Relaxed surfaces of Hf3S2H2 (I41/acd)

Miller indices refer to the conventional cell with roughly a = 5.0 Å, c = 29.7 Å. A slab's termination, or an adsorbate's site, needn't be the most stable one. Unless it was free, the lattice is the bulk crystal's, which may come from another functional.

A (116) slab (32 H, 48 Hf and 32 S atoms), relaxed in r2SCAN:
112
Lattice="7.1819 0 0 0 18.2167 0 0 0 26.583" pbc="T T F"
S 0.894 6.573 7.605
S 2.653 15.713 7.582
S 6.329 15.739 7.605
S 4.489 6.611 7.671
H 2.043 12.831 7.745
H 6.916 12.84 7.744
H 6.271 3.192 8.121
H 2.673 1.308 8.198
H 4.482 12.418 8.234
H 0.895 10.406 8.335
Hf 0.893 14.13 8.628
Hf 2.711 5.126 8.69
Hf 6.264 5.127 8.677
Hf 4.502 14.502 8.677
Hf 0.925 2.263 8.918
Hf 4.465 2.281 8.884
Hf 2.711 11.387 8.948
Hf 6.256 11.388 8.944
Hf 0.899 8.625 9.234
Hf 2.695 17.818 9.269
Hf 6.262 17.934 9.299
Hf 4.479 8.813 9.362
H 2.04 1.378 10.357
H 5.388 1.397 10.384
H 7.144 1.389 10.407
S 2.692 7.175 10.399
S 6.278 7.184 10.406
S 0.891 16.296 10.359
S 4.496 16.348 10.376
S 0.879 4.404 10.466
S 4.499 4.407 10.458
H 3.6 10.436 10.462
H 5.369 10.432 10.454
S 2.723 13.558 10.473
S 6.253 13.554 10.471
H 0.908 10.134 10.799
Hf 2.711 2.896 11.505
Hf 6.262 2.874 11.507
Hf 0.895 12.049 11.496
Hf 4.493 11.967 11.526
Hf 0.931 0.297 11.796
Hf 4.452 0.306 11.796
Hf 2.618 9.407 11.818
Hf 6.358 9.412 11.807
Hf 0.896 6.815 12.231
Hf 4.482 6.853 12.24
Hf 2.693 15.949 12.176
Hf 6.281 15.97 12.185
H 4.496 8.969 12.535
H 6.283 18.028 12.523
S 2.708 5.168 13.187
S 6.266 5.166 13.178
S 0.887 14.291 13.194
S 4.497 14.29 13.187
H 7.159 8.337 13.308
H 1.812 8.351 13.321
H 1.779 17.464 13.262
H 3.614 17.479 13.275
S 0.883 2.431 13.396
S 4.507 2.433 13.405
S 2.704 11.525 13.389
S 6.276 11.525 13.396
H 6.277 16.846 14.047
H 4.49 7.788 14.06
Hf 6.291 0.746 14.343
Hf 2.695 0.784 14.352
Hf 4.492 9.846 14.398
Hf 0.898 9.866 14.407
Hf 2.66 7.302 14.787
Hf 6.321 7.293 14.787
Hf 0.973 16.408 14.765
Hf 4.415 16.403 14.776
Hf 0.88 4.703 15.078
Hf 4.511 4.724 15.076
Hf 2.696 13.767 15.087
Hf 6.279 13.849 15.057
H 2.683 15.681 15.784
S 2.712 3.195 16.117
S 6.274 3.191 16.125
S 0.868 12.257 16.11
S 4.52 12.262 16.112
H 5.404 15.384 16.129
H 7.173 15.379 16.121
S 0.899 0.424 16.184
S 4.495 0.415 16.177
H 1.551 6.221 16.226
H 3.629 6.21 16.176
H 5.385 6.201 16.199
S 2.7 9.52 16.224
S 6.277 9.467 16.207
Hf 6.294 17.002 17.221
Hf 4.511 7.881 17.284
Hf 0.896 7.997 17.314
Hf 2.692 17.191 17.349
Hf 0.88 14.429 17.635
Hf 4.517 14.427 17.639
Hf 2.666 5.336 17.665
Hf 6.308 5.318 17.699
Hf 0.88 2.473 17.893
Hf 4.509 2.471 17.906
Hf 6.271 11.314 17.906
Hf 2.697 11.686 17.955
H 2.696 15.409 18.248
H 6.29 13.398 18.349
H 0.918 6.29 18.385
H 4.501 4.407 18.462
H 1.548 12.985 18.838
H 3.857 12.976 18.839
S 6.284 0.987 18.912
S 2.697 1.026 18.978
S 0.938 10.103 19.001
S 4.444 10.076 18.978

A (112) slab (24 H, 36 Hf and 24 S atoms), relaxed in r2SCAN:
84
Lattice="7.1819 0 0 0 15.1225 0 0 0 25.4648" pbc="T T F"
H 2.475 13.212 7.638
H 6.495 13.201 7.628
H 2.691 4.638 8.027
H 4.479 11.972 8.103
Hf 2.726 6.61 8.444
Hf 6.266 6.667 8.439
S 2.726 9.216 8.401
S 6.256 9.236 8.384
Hf 4.448 13.925 8.363
Hf 0.898 14.328 8.436
S 4.503 1.707 8.546
S 0.916 1.767 8.459
Hf 0.938 4.217 9.183
Hf 4.48 4.21 9.17
Hf 6.251 11.746 9.212
Hf 2.737 11.711 9.275
H 0.898 10.988 9.388
H 6.289 3.823 9.936
S 0.906 6.671 10.094
S 4.484 6.69 10.134
S 2.704 14.403 10.094
S 6.232 14.405 10.053
Hf 0.924 9.301 10.274
Hf 4.465 9.293 10.326
Hf 2.698 1.91 10.398
Hf 6.313 1.895 10.4
H 5.935 10.541 10.715
H 3.7 3.624 10.939
H 3.814 11.229 10.929
H 1.714 3.684 10.991
Hf 2.702 5.489 11.523
Hf 6.289 5.555 11.508
Hf 4.492 13.225 11.495
Hf 0.861 13.301 11.486
H 0.878 11.272 11.609
H 6.296 3.515 11.913
S 0.91 0.86 12.071
S 4.5 0.854 12.055
S 2.679 8.402 12.062
S 6.303 8.36 12.069
Hf 6.302 10.942 12.634
Hf 2.68 10.955 12.584
Hf 4.471 3.328 12.831
Hf 0.911 3.315 12.881
S 0.912 5.868 13.403
S 4.47 5.91 13.396
S 2.681 13.41 13.394
S 6.273 13.416 13.409
H 4.476 10.755 13.552
H 2.713 2.998 13.856
Hf 0.889 8.78 13.942
Hf 2.73 0.968 13.979
Hf 6.281 1.045 13.97
Hf 4.484 8.715 13.957
H 6.959 3.041 14.535
H 1.877 10.586 14.474
H 7.073 10.645 14.526
H 4.838 3.729 14.75
Hf 6.308 4.977 15.139
Hf 0.893 12.36 15.067
Hf 4.459 12.374 15.065
Hf 2.666 4.969 15.191
S 6.289 7.58 15.331
S 2.684 7.599 15.371
S 0.887 14.99 15.371
S 4.541 14.987 15.412
H 4.484 10.447 15.529
H 2.693 3.282 16.077
Hf 0.854 2.558 16.19
Hf 4.522 2.524 16.252
Hf 2.653 10.053 16.282
Hf 6.293 10.059 16.295
S 6.27 12.562 16.918
Hf 4.506 7.603 17.026
Hf 0.865 7.66 17.021
S 2.675 12.503 17.005
Hf 2.693 15.064 17.029
Hf 6.325 0.345 17.102
S 4.517 5.034 17.081
S 0.865 5.054 17.064
H 6.294 2.298 17.362
H 0.899 9.632 17.438
H 1.116 1.058 17.826
H 4.278 1.068 17.837

A (102) slab (40 H, 60 Hf and 40 S atoms), relaxed in r2SCAN with the first 52 atoms held:
140
Lattice="5.0784 0 0 0 31.086 0 0 0 26.3158" pbc="T T F"
H 4.446 1.604 11.36
Hf 3.809 3.619 11.383
H 4.446 9.375 11.36
Hf 3.809 11.391 11.383
H 3.172 17.147 11.36
Hf 3.809 19.162 11.383
H 3.172 24.918 11.36
Hf 3.809 26.934 11.383
S 1.27 4.294 11.616
S 1.27 12.066 11.616
S 1.27 19.837 11.616
S 1.27 27.609 11.616
S 3.809 6.271 12.3
S 3.809 14.042 12.3
S 3.809 21.814 12.3
S 3.809 29.585 12.3
Hf 1.27 6.946 12.533
Hf 1.27 14.717 12.533
Hf 1.27 22.489 12.533
Hf 1.27 30.26 12.533
H 1.906 1.19 12.556
H 1.906 8.962 12.556
H 0.633 16.733 12.556
H 0.633 24.505 12.556
Hf 3.809 0.982 13.158
Hf 3.809 8.754 13.158
Hf 3.809 16.525 13.158
Hf 3.809 24.297 13.158
H 0.633 0.774 13.76
Hf 1.27 2.79 13.783
H 0.633 8.545 13.76
Hf 1.27 10.561 13.783
H 1.906 16.317 13.76
Hf 1.27 18.333 13.783
H 1.906 24.088 13.76
Hf 1.27 26.104 13.783
S 3.809 3.465 14.016
S 3.809 11.236 14.016
S 3.809 19.008 14.016
S 3.809 26.779 14.016
S 1.27 5.441 14.7
S 1.27 13.213 14.7
S 1.27 20.984 14.7
S 1.27 28.756 14.7
Hf 3.809 6.116 14.933
Hf 3.809 13.888 14.933
Hf 3.809 21.659 14.933
Hf 3.809 29.431 14.933
H 3.172 0.36 14.956
H 3.172 8.132 14.956
H 4.446 15.903 14.956
H 4.446 23.675 14.956
S 3.601 7.97 7.326
S 4.017 23.513 7.326
S 3.618 0.184 7.354
S 4 15.727 7.354
H 1.995 2.815 7.488
H 1.797 10.556 7.507
H 0.544 18.358 7.488
H 0.743 26.099 7.507
H 0.168 2.77 7.715
H 2.371 18.313 7.715
Hf 1.02 0.908 7.856
Hf 1.012 8.572 7.883
Hf 1.519 16.451 7.856
Hf 1.527 24.115 7.883
Hf 3.547 2.392 8.638
Hf 3.501 10.184 8.557
Hf 4.07 17.935 8.638
Hf 4.117 25.727 8.557
H 0.346 10.109 8.85
H 2.193 25.652 8.85
Hf 1.13 4.099 9.048
S 3.714 4.902 9.049
S 3.743 12.651 9.003
Hf 1.409 19.642 9.048
S 3.903 20.445 9.049
S 3.875 28.194 9.003
Hf 1.139 11.926 9.087
Hf 1.4 27.469 9.087
S 1.242 14.669 9.712
S 1.297 30.212 9.712
S 1.222 6.885 9.762
S 1.317 22.428 9.762
Hf 3.786 7.416 9.988
Hf 3.745 15.152 9.957
Hf 3.831 22.959 9.988
Hf 3.872 30.695 9.957
H 3.044 1.295 10.075
H 3.083 9.175 10.087
H 4.573 16.838 10.075
H 4.535 24.718 10.087
Hf 1.219 1.679 10.746
Hf 1.217 9.459 10.738
Hf 1.32 17.222 10.746
Hf 1.322 25.002 10.738
Hf 1.322 0.277 15.578
Hf 1.32 8.057 15.57
Hf 1.217 15.82 15.578
Hf 1.219 23.6 15.57
H 4.535 0.561 16.229
H 4.573 8.441 16.241
H 3.083 16.104 16.229
H 3.044 23.984 16.241
Hf 3.831 2.319 16.328
Hf 3.786 17.862 16.328
Hf 3.745 10.127 16.359
Hf 3.872 25.67 16.359
S 1.317 2.851 16.554
S 1.242 10.609 16.604
S 1.222 18.394 16.554
S 1.297 26.152 16.604
Hf 1.139 13.353 17.229
Hf 1.4 28.896 17.229
S 3.903 4.833 17.267
Hf 1.409 5.636 17.267
S 3.743 12.628 17.313
S 3.714 20.376 17.267
Hf 1.13 21.179 17.267
S 3.875 28.171 17.313
H 0.346 15.17 17.466
H 2.193 30.713 17.466
Hf 4.07 7.343 17.678
Hf 3.547 22.886 17.678
Hf 3.501 15.095 17.759
Hf 4.117 30.638 17.759
Hf 1.527 1.164 18.433
Hf 1.012 16.707 18.433
Hf 1.519 8.828 18.46
Hf 1.02 24.371 18.46
H 2.371 6.966 18.601
H 0.168 22.509 18.601
H 0.544 6.921 18.828
H 1.797 14.722 18.809
H 1.995 22.464 18.828
H 0.743 30.265 18.809
S 4.017 1.765 18.99
S 4 9.552 18.962
S 3.601 17.308 18.99
S 3.618 25.095 18.962

A (102) slab (40 H, 60 Hf and 40 S atoms), relaxed in r2SCAN with the first 56 atoms held:
140
Lattice="5.0784 0 0 0 31.086 0 0 0 28.7157" pbc="T T F"
S 3.809 6.271 12.3
S 3.809 14.042 12.3
S 3.809 21.814 12.3
S 3.809 29.585 12.3
Hf 1.27 6.946 12.533
Hf 1.27 14.717 12.533
Hf 1.27 22.489 12.533
Hf 1.27 30.26 12.533
H 1.906 1.19 12.556
H 1.906 8.962 12.556
H 0.633 16.733 12.556
H 0.633 24.505 12.556
Hf 3.809 0.982 13.158
Hf 3.809 8.754 13.158
Hf 3.809 16.525 13.158
Hf 3.809 24.297 13.158
H 0.633 0.774 13.76
Hf 1.27 2.79 13.783
H 0.633 8.545 13.76
Hf 1.27 10.561 13.783
H 1.906 16.317 13.76
Hf 1.27 18.333 13.783
H 1.906 24.088 13.76
Hf 1.27 26.104 13.783
S 3.809 3.465 14.016
S 3.809 11.236 14.016
S 3.809 19.008 14.016
S 3.809 26.779 14.016
S 1.27 5.441 14.7
S 1.27 13.213 14.7
S 1.27 20.984 14.7
S 1.27 28.756 14.7
Hf 3.809 6.116 14.933
Hf 3.809 13.888 14.933
Hf 3.809 21.659 14.933
Hf 3.809 29.431 14.933
H 3.172 0.36 14.956
H 3.172 8.132 14.956
H 4.446 15.903 14.956
H 4.446 23.675 14.956
Hf 1.27 0.152 15.558
Hf 1.27 7.924 15.558
Hf 1.27 15.695 15.558
Hf 1.27 23.467 15.558
Hf 3.809 1.96 16.183
H 4.446 7.716 16.16
Hf 3.809 9.731 16.183
H 3.172 15.487 16.16
Hf 3.809 17.503 16.183
H 3.172 23.259 16.16
Hf 3.809 25.274 16.183
H 4.446 31.03 16.16
S 1.27 2.635 16.416
S 1.27 10.407 16.416
S 1.27 18.178 16.416
S 1.27 25.949 16.416
H 0.287 17.977 7.337
S 4.08 23.669 7.414
S 3.842 15.557 7.454
H 0.608 26.256 7.611
H 2.311 18.264 7.731
H 2.464 26.262 7.836
Hf 1.386 16.458 7.935
Hf 1.577 24.404 7.943
Hf 3.992 17.863 8.79
Hf 4.144 25.84 8.801
S 3.995 20.426 8.931
S 4.028 28.449 9.038
Hf 1.476 19.698 9.154
Hf 1.516 27.629 9.155
S 1.355 22.501 9.713
S 1.239 14.701 9.822
S 1.399 30.487 9.796
H 3.221 2.058 9.9
S 1.358 7.313 9.86
H 3.228 9.97 9.916
Hf 3.856 22.921 9.948
Hf 3.754 15.148 9.974
H 4.558 24.678 10.289
Hf 3.945 31.054 10.276
Hf 3.918 7.962 10.36
H 4.427 16.885 10.454
Hf 1.442 1.747 10.826
Hf 1.464 9.636 10.848
Hf 1.346 17.257 10.781
Hf 1.399 25.069 10.79
H 4.589 1.598 11.279
H 4.627 9.517 11.319
Hf 3.863 19.404 11.386
Hf 3.905 27.184 11.419
Hf 3.886 3.468 11.478
S 1.307 4.211 11.506
Hf 3.879 11.374 11.485
S 1.301 12.036 11.588
H 3.19 25.417 11.637
H 3.059 17.69 11.722
S 1.309 19.85 11.66
S 1.352 27.645 11.666
S 3.891 12.347 17.049
H 0.52 22.302 16.994
H 0.651 14.575 17.079
S 3.848 20.142 17.056
S 3.84 27.956 17.128
S 3.846 4.695 17.209
Hf 1.347 5.438 17.238
Hf 1.34 28.617 17.231
Hf 1.366 12.808 17.297
Hf 1.323 20.588 17.33
H 2.05 7.308 17.437
H 2.087 30.475 17.396
Hf 3.981 7.159 17.89
Hf 3.938 14.923 17.925
Hf 3.885 22.735 17.934
Hf 4.004 30.355 17.867
H 1.888 23.107 18.262
Hf 1.379 0.944 18.356
Hf 1.406 8.938 18.44
H 2.018 15.314 18.427
Hf 1.215 24.844 18.741
H 0.682 6.847 18.815
Hf 1.317 17.071 18.767
H 0.689 30.022 18.799
S 3.897 1.593 18.856
S 3.938 9.505 18.92
S 3.778 25.291 18.893
S 3.894 17.491 19.002
Hf 4.055 12.362 19.56
Hf 4.015 20.294 19.562
S 1.488 11.543 19.678
S 1.456 19.566 19.784
Hf 1.605 14.152 19.915
Hf 1.452 22.129 19.926
Hf 4.116 15.588 20.773
Hf 3.926 23.534 20.781
H 5.003 13.729 20.88
H 4.85 21.728 20.985
H 3.148 13.736 21.105
S 1.541 16.323 21.302
S 1.303 24.434 21.262
H 2.826 22.015 21.378

A (116) slab (32 H, 48 Hf and 32 S atoms), relaxed in r2SCAN with the first 42 atoms held:
112
Lattice="7.1819 0 0 0 18.2167 0 0 0 26.4774" pbc="T T F"
H 6.284 2.96 11.122
H 4.489 12.068 11.122
Hf 2.693 5.035 11.527
Hf 6.284 5.035 11.527
Hf 0.898 14.143 11.527
Hf 4.489 14.143 11.527
Hf 0.898 2.431 11.844
Hf 4.489 2.431 11.844
Hf 2.693 11.539 11.844
Hf 6.284 11.539 11.844
Hf 0.898 8.935 12.16
Hf 4.489 8.935 12.16
Hf 2.693 18.043 12.16
Hf 6.284 18.043 12.16
H 2.693 1.901 12.565
H 0.898 11.01 12.565
S 2.693 7.297 13.186
S 6.284 7.297 13.186
S 0.898 16.405 13.186
S 4.489 16.405 13.186
H 0.003 1.369 13.291
H 5.384 1.369 13.291
H 3.588 10.477 13.291
H 5.389 10.477 13.291
S 0.898 4.549 13.397
S 4.489 4.549 13.397
S 2.693 13.657 13.397
S 6.284 13.657 13.397
H 2.693 0.836 14.018
H 0.898 9.945 14.018
Hf 2.693 2.911 14.422
Hf 6.284 2.911 14.422
Hf 0.898 12.019 14.422
Hf 4.489 12.019 14.422
Hf 0.898 0.307 14.739
Hf 4.489 0.307 14.739
Hf 2.693 9.415 14.739
Hf 6.284 9.415 14.739
Hf 0.898 6.811 15.056
Hf 4.489 6.811 15.056
Hf 2.693 15.92 15.056
Hf 6.284 15.92 15.056
S 0.861 8.824 7.613
S 4.527 8.808 7.599
S 2.73 17.933 7.613
S 6.246 17.916 7.599
H 0.28 5.941 7.73
H 5.125 5.933 7.727
H 3.311 15.05 7.73
H 5.648 15.042 7.727
H 2.7 5.487 8.243
H 0.891 14.595 8.243
H 6.283 3.503 8.28
H 4.49 12.612 8.28
Hf 6.288 7.217 8.612
Hf 4.485 16.325 8.612
Hf 2.687 7.554 8.656
Hf 0.904 16.663 8.656
Hf 0.901 4.468 8.927
Hf 4.489 4.471 8.93
Hf 2.69 13.576 8.927
Hf 6.284 13.58 8.93
Hf 6.296 1.814 9.335
Hf 2.69 1.898 9.335
Hf 4.477 10.922 9.335
Hf 0.901 11.007 9.335
S 0.901 0.289 10.371
S 4.494 0.252 10.354
H 3.593 3.539 10.447
S 2.69 9.397 10.371
S 6.279 9.361 10.354
H 7.18 12.647 10.447
H 1.794 3.558 10.456
S 0.911 6.602 10.475
S 4.475 6.602 10.475
H 1.797 12.666 10.456
S 2.68 15.711 10.475
S 6.298 15.711 10.475
H 4.489 8.755 15.696
H 6.284 17.864 15.696
S 2.681 5.27 16.085
S 6.298 5.271 16.103
S 0.91 14.379 16.085
S 4.475 14.379 16.103
S 0.899 2.487 16.209
S 4.488 2.495 16.216
H 1.802 8.301 16.16
H 7.176 8.298 16.157
S 2.692 11.595 16.209
S 6.285 11.603 16.216
H 1.789 17.41 16.16
H 3.597 17.406 16.157
Hf 2.698 0.862 17.254
Hf 6.282 1.047 17.339
Hf 0.893 9.97 17.254
Hf 4.491 10.155 17.339
Hf 2.731 7.403 17.657
Hf 6.241 7.418 17.653
Hf 0.86 16.511 17.657
Hf 4.531 16.526 17.653
Hf 0.925 4.544 17.9
Hf 4.467 4.564 17.882
Hf 2.666 13.652 17.9
Hf 6.306 13.672 17.882
H 4.489 8.399 18.311
H 6.284 17.508 18.311
H 0.886 6.496 18.413
H 2.705 15.604 18.413
S 2.696 3.081 18.926
S 0.895 12.189 18.926
S 6.286 3.126 18.973
S 4.487 12.235 18.973

A (114) slab (32 H, 48 Hf and 32 S atoms), relaxed in r2SCAN:
112
Lattice="7.1819 0 0 3.591 16.3516 0 0 0 27.8989" pbc="T T F"
H 2.661 1.829 7.38
H 6.268 0.088 7.806
S 9.85 12.581 7.845
S 6.316 12.631 7.872
Hf 6.237 3.742 8.023
Hf 2.764 3.755 8.022
Hf 0.909 1.132 8.323
Hf 4.504 1.129 8.401
S 2.721 6.288 8.513
H 6.901 9.814 8.479
H 9.2 9.759 8.507
S 6.255 6.268 8.568
H 4.493 9.437 8.926
Hf 8.074 11.217 9.139
Hf 9.877 14.922 9.124
Hf 4.511 11.53 9.156
Hf 6.253 15.046 9.179
S 0.912 3.45 9.587
S 4.479 3.463 9.705
H 5.643 0.453 9.946
H 8.085 7.814 9.892
Hf 2.79 8.563 9.911
Hf 6.19 8.616 9.88
H 1.774 0.449 9.973
H 3.557 0.449 10.008
Hf 4.434 5.949 10.438
Hf 8.134 5.966 10.413
S 4.486 13.686 10.497
S 8.074 13.666 10.484
Hf 2.661 2.123 10.858
Hf 6.321 2.162 10.854
S 2.684 11.028 11.048
H 5.849 7.106 11.061
S 6.278 11.063 11.056
H 3.946 7.94 11.488
Hf 4.453 16.027 11.588
Hf 8.131 16.03 11.579
S 2.671 4.7 11.973
S 6.318 4.695 11.971
H 8.033 7.685 12.002
Hf 4.506 9.72 12.34
Hf 8.053 9.69 12.333
Hf 6.284 13.626 12.347
Hf 9.861 13.617 12.338
H 6.306 15.718 12.398
S 0.92 2.011 12.796
S 4.471 2.017 12.773
Hf 2.671 7.193 12.896
Hf 6.295 7.172 12.958
H 3.633 15.231 13.244
H 8.916 15.237 13.272
S 4.487 12.185 13.621
S 8.079 12.18 13.643
Hf 4.481 4.746 13.817
H 4.472 6.855 13.807
Hf 8.074 4.747 13.877
Hf 6.29 0.564 14.022
Hf 2.701 0.565 14.082
H 6.301 14.808 14.092
S 2.694 9.482 14.256
S 6.286 9.478 14.278
H 1.857 6.426 14.627
H 7.14 6.432 14.655
Hf 4.478 14.491 14.941
Hf 8.102 14.47 15.003
S 2.711 3.294 15.126
S 6.262 3.3 15.103
H 4.467 5.945 15.501
Hf 4.488 8.037 15.552
Hf 8.094 8.046 15.561
Hf 6.267 11.943 15.559
Hf 2.72 11.972 15.566
S 0.864 0.616 15.928
S 4.511 0.611 15.926
H 9.922 13.978 15.897
Hf 2.642 5.633 16.32
Hf 6.32 5.636 16.311
H 6.827 13.722 16.411
S 4.495 10.599 16.843
H 4.924 14.557 16.838
S 8.089 10.635 16.851
Hf 0.861 3.149 17.045
Hf 4.521 3.188 17.041
S 2.699 7.997 17.415
S 6.287 7.977 17.402
Hf 6.339 15.713 17.461
Hf 9.821 15.696 17.486
H 3.625 4.862 17.891
H 5.408 4.862 17.926
H 1.539 4.858 17.953
Hf 4.583 13.046 18.019
Hf 7.983 13.1 17.987
H 9.87 13.848 18.007
S 2.703 1.848 18.194
S 6.27 1.861 18.312
Hf 4.52 6.617 18.72
Hf 6.262 10.133 18.743
Hf 8.078 6.741 18.775
Hf 2.699 10.445 18.76
H 6.28 12.226 18.973
S 4.518 15.394 19.331
H 3.872 11.849 19.42
H 8.755 11.903 19.391
S 8.052 15.375 19.386
Hf 2.678 4.182 19.498
Hf 6.273 4.179 19.576
Hf 0.945 1.569 19.876
Hf 4.418 1.556 19.877
S 4.457 9.032 20.027
H 8.096 5.223 20.093
S 8.105 9.082 20.053
H 4.521 3.482 20.519

A (112) slab (24 H, 36 Hf and 24 S atoms), relaxed in r2SCAN with the first 36 atoms held:
84
Lattice="7.1819 0 0 0 15.1225 0 0 0 25.0106" pbc="T T F"
Hf 2.693 1.923 10.534
Hf 6.284 1.923 10.534
Hf 0.898 9.484 10.534
Hf 4.489 9.484 10.534
H 1.793 3.781 10.988
H 3.594 3.781 10.988
H 3.588 11.342 10.988
H 5.389 11.342 10.988
Hf 2.693 5.638 11.442
Hf 6.284 5.638 11.442
Hf 0.898 13.2 11.442
Hf 4.489 13.2 11.442
H 6.284 3.567 11.863
H 0.898 11.128 11.863
S 0.898 0.803 12.109
S 4.489 0.803 12.109
S 2.693 8.364 12.109
S 6.284 8.364 12.109
Hf 0.898 3.354 12.732
Hf 4.489 3.354 12.732
Hf 2.693 10.916 12.732
Hf 6.284 10.916 12.732
S 0.898 5.906 13.356
S 4.489 5.906 13.356
S 2.693 13.467 13.356
S 6.284 13.467 13.356
H 2.693 3.142 13.602
H 4.489 10.703 13.602
Hf 2.693 1.07 14.022
Hf 6.284 1.07 14.022
Hf 0.898 8.631 14.022
Hf 4.489 8.631 14.022
H 0.003 2.928 14.477
H 5.384 2.928 14.477
H 1.798 10.489 14.477
H 7.179 10.489 14.477
H 4.696 5.746 7.601
H 0.679 5.762 7.597
H 2.486 13.307 7.601
H 6.503 13.323 7.597
H 2.683 4.469 8.069
H 4.499 12.031 8.069
Hf 2.709 6.425 8.345
Hf 4.473 13.986 8.345
Hf 6.276 6.859 8.406
Hf 0.906 14.42 8.406
S 0.904 1.832 8.552
S 4.49 1.758 8.648
S 2.692 9.319 8.648
S 6.278 9.393 8.552
Hf 4.46 4.245 9.236
Hf 0.935 4.268 9.237
Hf 2.722 11.807 9.236
Hf 6.247 11.829 9.237
H 6.283 3.837 9.956
H 0.899 11.398 9.956
S 0.916 6.837 10.06
S 4.478 6.841 10.076
S 2.704 14.403 10.076
S 6.266 14.398 10.06
Hf 2.69 4.847 15.05
Hf 4.492 12.409 15.05
Hf 6.29 4.811 15.055
Hf 0.892 12.372 15.055
S 2.692 7.506 15.433
S 6.287 7.463 15.39
S 0.895 15.024 15.39
S 4.49 15.067 15.433
H 2.689 2.999 15.642
H 4.493 10.561 15.642
Hf 0.86 2.462 16.264
Hf 4.519 2.471 16.26
Hf 2.663 10.032 16.26
Hf 6.322 10.023 16.264
S 0.89 4.946 16.972
S 4.499 4.941 16.959
S 2.683 12.502 16.959
S 6.292 12.507 16.972
Hf 2.672 -0.001 17.067
Hf 6.302 0.006 17.063
Hf 0.879 7.567 17.063
Hf 4.51 7.56 17.067
H 6.269 2.011 17.411
H 0.913 9.572 17.411
